Relaxed structures from a DFT study of Cl on As's site in free-standing monolayer arsenene (buckled honeycomb)

They can include metastable forms and reference structures, such as a clean host or a free molecule. Learned potentials proposed many of the starting structures, and made any amorphous part.

A slab (As71Cl, charge -2), relaxed in HSE06:
72
Lattice="21.3954 0 0 -10.6977 18.5289 0 0 0 17" pbc="T T F"
As 10.34 18.466 7.011
As -6.752 18.471 7.086
As -8.903 15.516 7.182
As -1.778 9.201 7.336
As 1.784 9.226 7.348
As -3.571 12.333 7.293
As 7.135 12.322 7.265
As -7.127 12.367 7.304
As -0.015 12.361 7.267
As 3.574 12.356 7.253
As 10.699 12.362 7.289
As -5.371 15.495 7.335
As 1.774 15.47 7.316
As 5.377 15.492 7.291
As 8.945 15.488 7.267
As 14.265 0.049 7.437
As 17.839 0.105 7.45
As 5.344 9.191 7.354
As 8.93 9.241 7.423
As 12.479 9.227 7.435
As 16.029 9.25 7.406
As -1.821 15.498 7.356
As 10.676 0.05 7.489
As 0.045 6.094 7.541
As 17.807 6.138 7.524
As 7.119 0.105 7.556
As -1.749 3.123 7.621
As 12.471 3.108 7.609
As 16.026 3.083 7.581
As 3.529 6.089 7.573
As 7.154 6.129 7.588
As 10.706 6.168 7.602
As 14.246 6.172 7.571
As 5.323 3.117 7.71
As 8.925 3.077 7.666
As 1.786 2.767 8.157
As 10.724 16.603 8.511
As -0.009 10.313 8.648
As 3.572 10.318 8.649
As -1.794 13.386 8.64
As 1.786 13.374 8.616
As 5.362 13.395 8.601
As 8.895 13.362 8.627
As 12.477 13.483 8.591
As -7.17 16.595 8.563
As -3.536 10.301 8.683
As 7.101 10.311 8.686
As 10.705 10.36 8.727
As 14.257 10.354 8.727
As -5.334 13.351 8.667
As -0.002 16.447 8.729
As 3.58 16.451 8.686
As 7.179 16.486 8.666
As 19.699 0.944 8.766
As -1.765 7.209 8.795
As 5.324 7.217 8.837
As 1.777 7.263 8.846
As -3.612 16.477 8.754
As 5.257 0.945 8.867
As 12.49 0.976 8.857
As 15.984 1.007 8.893
As 17.81 4.115 8.936
As 8.914 7.262 8.898
As 12.486 7.258 8.909
As 16.052 7.253 8.856
As 8.991 1.007 8.986
As 7.152 4.122 9.025
As 10.703 4.128 8.998
As 14.274 4.124 8.954
As -0.064 4.167 9.088
As 3.609 4.172 9.135
Cl 1.761 1.516 9.989

A slab (As71Cl), relaxed in r2SCAN+rVV10:
72
Lattice="21.371 0 0 -10.6855 18.5078 0 0 0 17" pbc="T T F"
As -1.757 9.243 6.64
As 1.781 9.343 6.584
As -3.563 12.338 6.64
As -0.014 12.407 6.601
As 3.579 12.407 6.621
As -3.491 6.143 6.713
As 7.056 6.149 6.707
As 10.663 6.143 6.708
As 14.269 6.139 6.708
As 0.07 6.157 6.744
As 3.492 6.161 6.737
As -5.323 9.219 6.656
As 5.318 9.245 6.661
As 8.877 9.227 6.679
As 12.461 9.221 6.673
As 7.118 12.339 6.683
As 10.682 12.319 6.721
As 14.237 12.318 6.699
As -1.815 15.49 6.698
As 1.783 15.493 6.679
As 5.376 15.491 6.732
As 10.661 0.05 6.769
As 14.274 0.052 6.785
As 8.794 3.077 6.798
As 12.468 3.084 6.789
As 16.145 3.076 6.822
As -5.367 15.432 6.759
As 8.92 15.43 6.793
As 7.04 0.055 6.856
As 17.89 0.055 6.89
As -1.475 3.042 6.876
As 5.039 3.044 6.852
As 12.46 15.405 6.911
As -10.623 18.468 7.138
As -7.194 18.472 7.119
As 1.781 7.357 8.034
As 14.261 10.238 8.033
As -3.542 10.273 8.007
As 3.548 10.348 7.982
As 7.096 10.27 8.041
As 0.005 10.352 7.967
As -1.791 13.39 8.006
As 1.775 13.4 7.99
As 5.341 13.392 8.041
As 6.941 4.137 8.124
As 10.634 4.131 8.127
As 14.296 4.133 8.136
As 17.997 4.142 8.147
As -1.743 7.221 8.076
As 5.304 7.209 8.079
As 8.868 7.178 8.062
As 12.466 7.178 8.059
As 16.063 7.181 8.057
As 10.672 10.237 8.051
As -5.33 13.325 8.056
As 8.889 13.325 8.094
As 12.468 13.268 8.142
As -3.584 16.447 8.138
As -0.011 16.465 8.08
As 3.561 16.468 8.098
As 8.879 1.041 8.181
As 12.461 1.038 8.156
As 16.048 1.043 8.208
As 0.377 4.195 8.187
As 3.193 4.192 8.177
As 7.141 16.448 8.175
As 5.318 1.073 8.331
As -7.081 16.317 8.303
As 10.646 16.315 8.324
As 19.615 1.075 8.359
As 1.782 0.996 8.595
Cl -8.892 18.234 10.416

A slab (As71Cl), relaxed in HSE06:
72
Lattice="21.3954 0 0 -10.6977 18.5289 0 0 0 17" pbc="T T F"
As 1.784 9.354 6.529
As -1.765 9.249 6.624
As 5.332 9.248 6.622
As -0.022 12.418 6.596
As 3.589 12.418 6.594
As -3.498 6.143 6.671
As 7.065 6.143 6.667
As 10.679 6.144 6.699
As 14.284 6.144 6.701
As 0.073 6.159 6.677
As 3.495 6.158 6.675
As 8.9 9.23 6.693
As 12.482 9.23 6.73
As 16.063 9.23 6.696
As -3.575 12.343 6.699
As 7.142 12.343 6.695
As -1.826 15.495 6.729
As 1.784 15.501 6.669
As 5.393 15.495 6.728
As 10.671 0.036 6.76
As 14.292 0.036 6.761
As -1.457 3.024 6.831
As 5.024 3.023 6.828
As 8.797 3.065 6.774
As 12.482 3.078 6.764
As 16.166 3.065 6.778
As 10.708 12.321 6.803
As 14.255 12.321 6.805
As -5.38 15.426 6.849
As 8.948 15.427 6.846
As 7.042 0.034 6.874
As 17.921 0.035 6.875
As 12.482 15.399 7.017
As -10.623 18.456 7.186
As -7.204 18.455 7.186
As 0.017 10.346 7.932
As 3.551 10.346 7.931
As -1.734 7.203 8.024
As 5.301 7.203 8.021
As 8.868 7.16 8.043
As 16.095 7.16 8.046
As 1.784 7.357 7.962
As -3.527 10.26 8.032
As 7.094 10.26 8.029
As -1.777 13.394 8.03
As 1.784 13.402 7.967
As 5.345 13.393 8.028
As 12.481 1.03 8.128
As 6.933 4.129 8.08
As 10.641 4.12 8.097
As 14.321 4.12 8.099
As 18.03 4.129 8.085
As 0.394 4.204 8.133
As 3.176 4.205 8.132
As 12.481 7.158 8.068
As 10.676 10.22 8.102
As 14.286 10.22 8.103
As -5.32 13.321 8.145
As 8.887 13.322 8.141
As 0 16.478 8.077
As 3.568 16.477 8.077
As 8.891 1.037 8.168
As 16.071 1.036 8.17
As 12.481 13.26 8.246
As -3.577 16.463 8.181
As 7.145 16.463 8.18
As 5.329 1.08 8.339
As 19.634 1.08 8.341
As -7.082 16.32 8.399
As 10.649 16.32 8.397
As 1.784 0.981 8.632
Cl -8.914 18.286 10.471

A slab (As71Cl, charge +1, net moment 1 μB), relaxed in HSE06:
72
Lattice="21.3954 0 0 -10.6977 18.5289 0 0 0 17" pbc="T T F"
As 10.664 0.001 7.017
As 12.476 3.095 6.983
As 16.066 3.087 7.014
As -3.542 6.156 7.023
As 10.685 6.176 7.008
As 14.267 6.175 6.976
As -5.348 9.264 6.965
As -1.771 9.272 6.983
As 1.789 9.259 7.049
As 5.342 9.268 7.035
As 8.908 9.262 7.016
As 12.475 9.264 6.993
As -3.576 12.385 6.99
As -0.002 12.375 6.99
As 3.572 12.372 7.009
As 7.14 12.376 7.029
As 10.698 12.356 7.049
As 14.256 12.357 7.03
As -1.807 15.469 7.041
As 1.782 15.458 7.009
As 5.371 15.461 7.045
As 3.589 18.527 7.005
As 7.055 -0.001 7.132
As 8.89 3.094 7.063
As 7.109 6.157 7.092
As -8.912 15.445 7.131
As -5.354 15.476 7.103
As 8.92 15.463 7.104
As -7.033 18.443 7.142
As 10.63 18.441 7.117
As 7.2 18.522 7.097
As -1.705 3.099 7.231
As 0.052 6.146 7.166
As 3.528 6.143 7.205
As 5.28 3.103 7.297
As 1.791 2.833 8.097
As 16.046 7.211 8.346
As -3.574 10.3 8.336
As 8.916 1.047 8.437
As 12.481 1.049 8.361
As 16.047 1.05 8.404
As 10.714 4.123 8.383
As 14.261 4.123 8.353
As 17.792 4.13 8.445
As -1.802 7.24 8.404
As 8.924 7.213 8.402
As 12.488 7.202 8.355
As -0.015 10.322 8.368
As 3.57 10.324 8.396
As 7.139 10.303 8.39
As 10.7 10.276 8.386
As 14.271 10.273 8.36
As 12.484 13.35 8.441
As -5.356 13.361 8.411
As -1.792 13.388 8.373
As 1.778 13.398 8.37
As 5.352 13.393 8.398
As 8.922 13.366 8.436
As 0 16.485 8.393
As 3.564 16.488 8.391
As 7.177 4.131 8.513
As 5.362 7.242 8.463
As 1.775 7.274 8.525
As -7.157 16.479 8.543
As -3.572 16.471 8.483
As 7.137 16.479 8.47
As 10.719 16.481 8.529
As 5.278 1.004 8.614
As 19.682 1.007 8.556
As -0.134 4.262 8.755
As 3.689 4.265 8.805
Cl 1.764 1.768 10.035

A slab (As71Cl, charge +1, net moment 1 μB), relaxed in HSE06:
72
Lattice="21.3954 0 0 -10.6977 18.5289 0 0 0 17" pbc="T T F"
As 12.452 3.101 7.049
As 17.813 0.006 7.12
As 16.055 3.081 7.117
As 14.257 6.18 7.137
As 5.356 15.433 7.12
As 8.939 15.441 7.135
As -0.091 18.493 7.055
As 3.523 18.51 7.072
As 10.585 18.486 7.094
As 8.832 3.135 7.216
As -3.55 6.152 7.23
As 10.656 6.184 7.189
As 12.47 9.249 7.182
As -5.343 9.251 7.233
As 8.909 9.29 7.227
As 3.553 12.339 7.228
As 14.284 12.313 7.241
As 7.129 12.35 7.189
As 10.717 12.384 7.17
As 1.76 15.416 7.156
As -8.83 15.503 7.154
As -1.713 3.113 7.338
As -1.767 9.233 7.272
As 1.787 9.238 7.343
As 5.334 9.251 7.314
As -3.564 12.315 7.309
As -0.017 12.336 7.265
As -1.835 15.434 7.294
As -6.555 18.476 7.308
As 0.061 6.129 7.41
As 7.102 6.186 7.381
As -5.284 15.303 7.379
As 3.547 6.137 7.515
As -3.876 18.407 7.477
As 5.324 3.104 7.709
As 1.826 2.87 8.153
As 12.408 1.047 8.412
As 8.92 1.045 8.491
As 15.983 1.02 8.47
As 10.727 4.09 8.509
As 14.239 4.092 8.456
As 12.476 7.178 8.532
As 5.354 13.412 8.543
As 8.924 13.398 8.535
As 12.5 13.435 8.536
As 0.012 16.508 8.531
As 3.562 16.482 8.474
As 7.141 16.482 8.485
As 10.734 16.511 8.494
As 19.604 0.966 8.557
As 17.778 4.087 8.586
As 16.024 7.169 8.561
As 8.951 7.251 8.629
As -3.563 10.235 8.643
As 14.236 10.245 8.588
As 7.147 10.328 8.613
As 10.72 10.328 8.556
As 1.779 13.401 8.588
As -7.074 16.481 8.637
As -1.808 7.182 8.655
As -0.019 10.295 8.662
As 3.569 10.329 8.667
As -5.37 13.245 8.718
As -1.781 13.368 8.66
As 7.247 4.175 8.814
As 1.761 7.247 8.81
As 5.364 7.254 8.774
As -3.582 16.352 8.802
As -0.132 4.186 8.925
As 5.31 1.061 9.109
As 3.634 4.258 9.121
Cl 1.773 1.565 9.951

A slab (As71Cl, net moment 2 μB), relaxed in HSE06:
72
Lattice="21.3954 0 0 -10.6977 18.5289 0 0 0 17" pbc="T T F"
As -5.337 9.257 7.13
As 8.903 9.258 7.126
As 12.481 9.261 7.088
As -7.122 12.366 7.071
As -3.552 12.352 7.129
As 7.118 12.353 7.131
As 10.687 12.367 7.073
As -8.916 15.483 7.059
As -5.332 15.456 7.131
As 8.897 15.457 7.138
As -6.958 18.507 7.089
As 10.522 18.508 7.097
As 7.147 0.036 7.236
As 10.697 0.011 7.216
As 14.266 0.011 7.222
As 17.814 0.037 7.249
As 12.482 3.09 7.213
As 10.69 6.17 7.168
As 14.272 6.17 7.173
As -1.765 9.24 7.204
As 5.33 9.241 7.2
As 0.005 12.349 7.18
As 3.562 12.349 7.181
As 1.784 15.446 7.19
As -1.779 15.456 7.172
As 5.346 15.457 7.18
As 8.906 3.086 7.254
As 16.056 3.086 7.264
As -3.55 6.151 7.265
As 7.116 6.152 7.256
As 1.783 9.235 7.266
As -1.733 3.119 7.435
As 5.298 3.12 7.424
As 0.044 6.128 7.404
As 3.521 6.129 7.399
As 1.783 2.842 8.112
As 10.707 10.314 8.448
As 14.254 10.314 8.448
As 12.481 13.413 8.413
As 8.931 7.232 8.54
As 12.48 7.233 8.497
As 16.029 7.233 8.546
As -3.576 10.301 8.509
As 7.142 10.3 8.508
As -5.355 13.373 8.473
As -1.794 13.385 8.52
As 1.783 13.382 8.548
As 5.359 13.384 8.525
As 8.921 13.372 8.477
As -7.148 16.5 8.455
As -3.575 16.467 8.54
As 7.141 16.466 8.55
As 10.715 16.499 8.461
As 5.336 0.969 8.642
As 8.942 1.029 8.618
As 12.479 1.033 8.583
As 16.018 1.028 8.628
As 10.708 4.138 8.573
As 14.251 4.139 8.578
As -1.8 7.225 8.638
As 5.367 7.224 8.632
As -0.013 10.311 8.577
As 3.579 10.31 8.576
As -0.002 16.467 8.558
As 3.566 16.466 8.563
As 19.626 0.968 8.654
As 7.174 4.128 8.673
As 17.787 4.128 8.684
As 1.784 7.253 8.741
As 3.674 4.208 8.95
As -0.106 4.209 8.956
Cl 1.786 1.586 9.941

A slab (As71Cl), relaxed in HSE06:
72
Lattice="21.3954 0 0 -10.6977 18.5289 0 0 0 17" pbc="T T F"
As 10.704 12.26 6.906
As 14.274 12.26 6.901
As -3.573 12.352 6.901
As 0.002 12.388 6.937
As 3.583 12.388 6.941
As 7.157 12.351 6.91
As 12.489 15.281 6.886
As -5.376 15.444 6.898
As 8.96 15.442 6.899
As -1.818 15.496 6.944
As 5.402 15.495 6.944
As 10.635 0.014 7.021
As 14.343 0.013 7.016
As 12.489 3.073 7.025
As 10.682 6.126 7.039
As 14.296 6.126 7.034
As 8.901 9.192 6.981
As 12.489 9.189 6.969
As 16.078 9.192 6.972
As -1.763 9.267 7.016
As 5.349 9.267 7.025
As 1.792 15.488 6.954
As -10.297 18.47 7.016
As -7.515 18.472 7.023
As 6.894 0.047 7.087
As 18.085 0.046 7.076
As 8.847 3.077 7.081
As 16.132 3.078 7.071
As -3.49 6.12 7.136
As 7.074 6.12 7.146
As 1.793 9.278 7.096
As 0.07 6.195 7.34
As 3.515 6.195 7.344
As -1.576 3.131 7.364
As 5.16 3.13 7.375
As 1.791 3.021 8.239
As -5.373 13.367 8.25
As 10.697 10.235 8.312
As 14.285 10.235 8.307
As -3.576 10.322 8.315
As 7.16 10.322 8.324
As 12.491 13.257 8.276
As -1.811 13.412 8.274
As 1.791 13.42 8.298
As 5.394 13.414 8.279
As 8.959 13.368 8.256
As -7.212 16.387 8.272
As 10.796 16.388 8.271
As -3.644 16.452 8.332
As -0.019 16.467 8.338
As 3.602 16.469 8.336
As 7.228 16.456 8.329
As 8.805 1.01 8.412
As 12.491 1.014 8.37
As 16.176 1.011 8.402
As 10.693 4.074 8.409
As 14.288 4.074 8.403
As 8.915 7.178 8.414
As 12.491 7.161 8.375
As 16.065 7.179 8.405
As -0.015 10.377 8.368
As 3.598 10.377 8.373
As 5.005 0.938 8.533
As 19.974 0.939 8.522
As 17.847 4.079 8.542
As -1.801 7.297 8.506
As 5.384 7.296 8.515
As 7.133 4.078 8.553
As 1.791 7.368 8.655
As -0.137 4.356 8.969
As 3.718 4.356 8.975
Cl 1.789 1.837 10.114

A slab (As71Cl), relaxed in HSE06:
72
Lattice="21.3954 0 0 -10.6977 18.5289 0 0 0 17" pbc="T T F"
As 12.481 9.187 6.95
As 16.065 9.19 6.933
As -1.775 9.263 6.948
As 10.701 12.264 6.898
As 14.261 12.266 6.89
As -3.587 12.36 6.857
As -0.007 12.398 6.868
As 3.581 12.396 6.876
As 7.158 12.356 6.873
As 12.483 15.287 6.912
As -5.388 15.453 6.906
As -1.827 15.51 6.93
As 1.787 15.503 6.932
As 5.399 15.506 6.933
As 8.96 15.45 6.91
As 10.627 0.021 7.044
As 14.338 0.02 7.04
As 12.481 3.07 7.045
As 10.676 6.12 7.035
As 14.287 6.12 7.025
As 8.899 9.189 6.951
As 1.786 9.275 7.017
As 5.348 9.263 6.964
As 18.082 0.049 7.106
As 6.887 0.052 7.119
As 8.839 3.073 7.106
As 16.126 3.074 7.091
As -3.5 6.112 7.116
As 7.071 6.11 7.133
As -10.302 18.474 7.057
As -7.522 18.476 7.062
As 0.061 6.186 7.302
As 3.511 6.187 7.308
As -1.584 3.127 7.384
As 5.157 3.124 7.393
As -5.375 13.36 8.234
As -1.814 13.405 8.227
As 1.785 13.411 8.24
As 5.383 13.406 8.237
As 8.947 13.361 8.244
As 1.786 3.025 8.25
As 10.688 10.231 8.293
As 14.282 10.232 8.283
As -3.577 10.321 8.259
As 7.148 10.321 8.278
As -0.02 10.378 8.288
As 3.587 10.376 8.297
As 12.484 13.249 8.282
As -7.215 16.385 8.301
As -3.648 16.444 8.341
As 7.218 16.448 8.339
As 10.788 16.386 8.301
As -0.023 16.457 8.334
As 3.595 16.459 8.334
As 8.8 1.01 8.444
As 12.484 1.015 8.396
As 16.17 1.012 8.43
As 10.687 4.08 8.423
As 14.283 4.08 8.414
As 8.906 7.183 8.396
As 12.485 7.163 8.363
As 16.062 7.185 8.38
As -1.803 7.309 8.46
As 5.372 7.307 8.474
As 4.998 0.942 8.569
As 19.965 0.942 8.557
As 7.124 4.088 8.567
As 17.841 4.091 8.552
As 1.784 7.381 8.596
As -0.139 4.376 8.965
As 3.708 4.375 8.969
Cl 1.784 1.87 10.143

A slab (As71Cl, charge -1, net moment 1 μB), relaxed in HSE06:
72
Lattice="21.3954 0 0 -10.6977 18.5289 0 0 0 17" pbc="T T F"
As -3.573 12.325 7.002
As -0.004 12.342 7.012
As 3.573 12.343 7.022
As 7.138 12.327 7.022
As 10.694 12.33 7.024
As 14.263 12.329 7.013
As -5.376 15.442 7.001
As 8.939 15.442 7.026
As -8.918 15.45 6.97
As -1.81 15.468 6.999
As 1.785 15.451 7.005
As 5.378 15.468 7.023
As -7.104 18.525 6.989
As 10.664 18.525 7.006
As 10.676 0.022 7.083
As 14.289 0.022 7.096
As 7.056 0.066 7.139
As -1.772 9.216 7.119
As 5.338 9.219 7.126
As 8.912 9.23 7.113
As 12.479 9.226 7.102
As 16.048 9.227 7.106
As 17.905 0.064 7.167
As 8.892 3.082 7.21
As 12.482 3.092 7.173
As 16.07 3.08 7.227
As 10.691 6.156 7.189
As 14.27 6.154 7.192
As 1.784 9.221 7.176
As 7.112 6.134 7.255
As 17.849 6.131 7.262
As -1.687 3.121 7.437
As 5.251 3.123 7.419
As 0.051 6.119 7.406
As 3.514 6.121 7.402
As 1.782 2.86 8.153
As -1.798 13.394 8.344
As 12.483 13.401 8.348
As -7.161 16.505 8.333
As 10.731 16.504 8.349
As -3.562 10.308 8.423
As -0.015 10.332 8.448
As 7.127 10.305 8.436
As 10.702 10.305 8.432
As 14.26 10.307 8.426
As -5.346 13.366 8.36
As 1.781 13.389 8.36
As 5.362 13.393 8.364
As 8.913 13.364 8.381
As -3.605 16.461 8.383
As -0.011 16.452 8.376
As 3.571 16.452 8.39
As 7.17 16.46 8.412
As 8.915 0.992 8.512
As 12.478 0.994 8.469
As 16.042 0.993 8.534
As 8.92 7.217 8.544
As 12.48 7.21 8.524
As 16.04 7.22 8.545
As 3.579 10.331 8.454
As 5.222 0.936 8.561
As 19.74 0.937 8.586
As 10.697 4.098 8.552
As 14.26 4.099 8.56
As -1.793 7.241 8.602
As 5.359 7.238 8.6
As 7.16 4.094 8.65
As 17.8 4.097 8.666
As 1.783 7.287 8.711
As -0.112 4.232 8.992
As 3.682 4.23 8.983
Cl 1.788 1.677 10.03

A slab (As71Cl, charge -1, net moment 1 μB), relaxed in HSE06:
72
Lattice="21.3954 0 0 -10.6977 18.5289 0 0 0 17" pbc="T T F"
As 3.606 -0.001 6.987
As 21.357 0.003 6.998
As -3.575 12.337 7.038
As 7.141 12.339 7.031
As 10.697 12.341 7.047
As -0.006 12.352 7.032
As 3.572 12.353 7.029
As -5.374 15.449 7.032
As -8.916 15.457 6.988
As -1.812 15.476 7.025
As 1.784 15.46 7.017
As 5.379 15.478 7.027
As 8.941 15.453 7.034
As 10.675 0.029 7.097
As 14.288 0.03 7.102
As -1.775 9.231 7.14
As 5.34 9.231 7.129
As 8.914 9.241 7.126
As 12.481 9.239 7.129
As 16.048 9.24 7.138
As 14.265 12.339 7.05
As 7.059 0.074 7.158
As 17.904 0.076 7.169
As 8.894 3.091 7.22
As 12.482 3.102 7.182
As 16.068 3.092 7.232
As 10.693 6.168 7.202
As 14.27 6.167 7.21
As 1.782 9.23 7.182
As -3.548 6.144 7.274
As 7.113 6.144 7.258
As -1.688 3.132 7.432
As 5.252 3.131 7.419
As 0.048 6.131 7.405
As 3.514 6.13 7.398
As 1.783 2.872 8.144
As 7.125 10.316 8.444
As -5.346 13.379 8.398
As -1.795 13.405 8.373
As 1.784 13.398 8.372
As 5.362 13.404 8.37
As 8.911 13.378 8.394
As 12.48 13.414 8.376
As -7.164 16.522 8.351
As -3.604 16.474 8.411
As -0.007 16.462 8.395
As 3.574 16.461 8.397
As 7.17 16.473 8.416
As 10.731 16.521 8.356
As 8.918 1.004 8.528
As 12.479 1.003 8.479
As 16.042 1.003 8.538
As 12.479 7.218 8.544
As -3.56 10.318 8.455
As -0.011 10.34 8.464
As 3.579 10.339 8.458
As 10.699 10.315 8.455
As 14.26 10.315 8.46
As 5.218 0.948 8.57
As 19.744 0.949 8.583
As 10.698 4.108 8.563
As 14.26 4.108 8.57
As -1.791 7.249 8.613
As 5.357 7.248 8.6
As 8.918 7.226 8.553
As 16.041 7.226 8.567
As 7.158 4.104 8.654
As 17.803 4.104 8.669
As 1.784 7.292 8.711
As -0.112 4.239 8.987
As 3.68 4.239 8.98
Cl 1.785 1.678 10.013

A slab (As71Cl, charge -1, net moment 1 μB), relaxed in HSE06:
72
Lattice="21.3954 0 0 -10.6977 18.5289 0 0 0 17" pbc="T T F"
As 3.59 -0.001 7.031
As 10.671 0.024 7.049
As 14.291 0.023 7.048
As 21.373 0 7.033
As -3.578 12.328 6.983
As -0.007 12.341 6.97
As 3.574 12.341 6.971
As 7.144 12.328 6.983
As 10.699 12.336 7.008
As 14.263 12.337 7.008
As -5.38 15.446 7.016
As 8.947 15.446 7.016
As -8.915 15.457 6.991
As -1.818 15.471 6.978
As 1.783 15.453 6.955
As 5.385 15.471 6.978
As 7.049 0.066 7.148
As 17.913 0.066 7.148
As 12.481 3.094 7.127
As 10.69 6.156 7.148
As 14.272 6.156 7.147
As -1.772 9.214 7.087
As 1.783 9.213 7.143
As 5.338 9.214 7.087
As 8.913 9.23 7.076
As 12.481 9.231 7.068
As 16.049 9.23 7.075
As 8.887 3.08 7.19
As 16.074 3.08 7.189
As 7.109 6.129 7.232
As 17.853 6.129 7.231
As -1.682 3.118 7.433
As 5.249 3.118 7.433
As 0.054 6.114 7.395
As 3.513 6.114 7.396
As 1.784 2.864 8.168
As -1.794 13.393 8.316
As 1.783 13.39 8.309
As 5.36 13.393 8.316
As -0.005 16.452 8.339
As 3.571 16.452 8.339
As 12.481 0.995 8.424
As -3.56 10.305 8.395
As -0.013 10.334 8.41
As 3.58 10.334 8.41
As 7.126 10.305 8.396
As 10.701 10.302 8.402
As 14.261 10.301 8.402
As -5.342 13.361 8.359
As 8.909 13.361 8.359
As 12.481 13.396 8.351
As -7.158 16.5 8.364
As -3.598 16.459 8.387
As 7.165 16.459 8.387
As 10.724 16.5 8.364
As 8.926 0.993 8.497
As 16.036 0.993 8.496
As 10.703 4.101 8.514
As 14.259 4.101 8.514
As 8.923 7.218 8.508
As 12.481 7.209 8.481
As 16.039 7.218 8.507
As 5.232 0.939 8.591
As 19.729 0.938 8.591
As 7.167 4.098 8.642
As 17.794 4.098 8.641
As -1.796 7.244 8.575
As 5.362 7.244 8.576
As 1.783 7.292 8.695
As -0.117 4.236 8.992
As 3.683 4.237 8.993
Cl 1.783 1.68 10.045

A slab (As71Cl, charge -2), relaxed in HSE06:
72
Lattice="21.3954 0 0 -10.6977 18.5289 0 0 0 17" pbc="T T F"
As -6.766 18.459 7.04
As 10.334 18.459 7.036
As -0.014 12.361 7.235
As 3.579 12.361 7.233
As -8.914 15.513 7.192
As -1.779 9.2 7.309
As 1.783 9.228 7.309
As 5.345 9.2 7.308
As -3.574 12.331 7.268
As 7.139 12.331 7.264
As -7.131 12.369 7.298
As 10.697 12.369 7.295
As -5.379 15.489 7.304
As -1.819 15.493 7.306
As 1.782 15.468 7.286
As 5.384 15.493 7.301
As 8.945 15.489 7.299
As 10.684 0.045 7.421
As 14.276 0.045 7.419
As 12.481 9.234 7.406
As 8.933 9.25 7.383
As 16.029 9.251 7.385
As 7.119 0.1 7.478
As 17.842 0.1 7.472
As 0.041 6.091 7.51
As 3.524 6.091 7.511
As 7.154 6.134 7.506
As 17.808 6.135 7.505
As 10.711 6.172 7.532
As 14.251 6.173 7.532
As -1.752 3.116 7.621
As 5.318 3.116 7.625
As 8.928 3.077 7.571
As 12.48 3.106 7.55
As 16.033 3.078 7.568
As 1.783 2.764 8.123
As -7.163 16.6 8.543
As 10.728 16.6 8.54
As -0.007 10.312 8.615
As 3.573 10.312 8.614
As -5.329 13.353 8.649
As -1.793 13.389 8.605
As 1.783 13.373 8.589
As 5.359 13.39 8.6
As 8.894 13.354 8.645
As 12.48 13.479 8.599
As -3.534 10.301 8.66
As 7.1 10.302 8.657
As 14.257 10.35 8.711
As 10.704 10.35 8.709
As -3.608 16.485 8.699
As -0.006 16.452 8.679
As 3.572 16.452 8.676
As 7.174 16.485 8.693
As 5.264 0.95 8.794
As 19.697 0.949 8.789
As 12.481 0.98 8.807
As -1.762 7.21 8.771
As 5.328 7.21 8.77
As 1.783 7.26 8.801
As 8.912 7.252 8.83
As 16.049 7.251 8.831
As 8.987 1.012 8.899
As 15.974 1.012 8.894
As 7.153 4.12 8.93
As 10.697 4.126 8.918
As 14.265 4.126 8.916
As 17.808 4.118 8.927
As 12.481 7.251 8.862
As -0.055 4.17 9.067
As 3.62 4.171 9.069
Cl 1.782 1.525 9.964

A slab (As71Cl, charge -2), relaxed in HSE06:
72
Lattice="21.3954 0 0 -10.6977 18.5289 0 0 0 17" pbc="T T F"
As 14.261 0.051 6.514
As 3.555 12.338 6.516
As -0.025 12.362 6.55
As 1.758 15.471 6.485
As 5.372 15.475 6.539
As 10.634 0.049 6.594
As 12.484 3.161 6.605
As 16.061 3.15 6.618
As 1.788 9.195 6.631
As -1.799 9.26 6.643
As 5.375 9.319 6.592
As 7.18 12.401 6.622
As -1.838 15.493 6.646
As 17.884 0.05 6.688
As -1.715 3.099 6.738
As 8.927 3.118 6.698
As 0.049 6.062 6.701
As -3.557 6.19 6.662
As 10.671 6.219 6.692
As 14.255 6.222 6.676
As -5.359 9.308 6.708
As 8.91 9.289 6.689
As 12.479 9.318 6.735
As -3.611 12.396 6.698
As 7.063 6.156 6.768
As -7.154 12.422 6.82
As 10.713 12.413 6.785
As 8.973 15.535 6.756
As 7.03 0.094 6.907
As -5.406 15.541 6.869
As 3.541 5.997 7.013
As -8.922 15.535 7.01
As 0.088 0.111 7.149
As 5.203 3.149 7.197
As 3.501 0.133 7.269
As 3.545 16.499 7.842
As 12.478 1.056 7.894
As 16.008 1.064 7.931
As 0.016 10.316 7.936
As 3.57 10.315 7.923
As 1.781 13.423 7.854
As 5.315 13.407 7.885
As 0.028 16.491 7.913
As 0.137 4.005 8.007
As 10.724 4.138 8.015
As 14.273 4.133 7.99
As 17.834 4.137 8.023
As -1.753 7.186 8.01
As 12.468 7.23 8.05
As 16.058 7.222 8.029
As -3.542 10.318 8.036
As 7.106 10.355 7.986
As -1.756 13.409 7.968
As 7.077 16.497 8.004
As 8.964 1.085 8.077
As 1.706 7.21 8.115
As 8.878 7.231 8.057
As 5.312 7.259 8.103
As 10.67 10.312 8.086
As 14.271 10.316 8.108
As -5.333 13.423 8.147
As 8.883 13.45 8.072
As -3.525 16.496 8.149
As 19.51 1.13 8.204
As 7.178 4.151 8.194
As 12.459 13.385 8.231
As 10.618 16.481 8.34
As -7.113 16.469 8.411
As 5.412 1.066 8.508
As 1.724 1.194 8.686
As 4.049 4.495 8.853
Cl -8.98 18.337 10.515
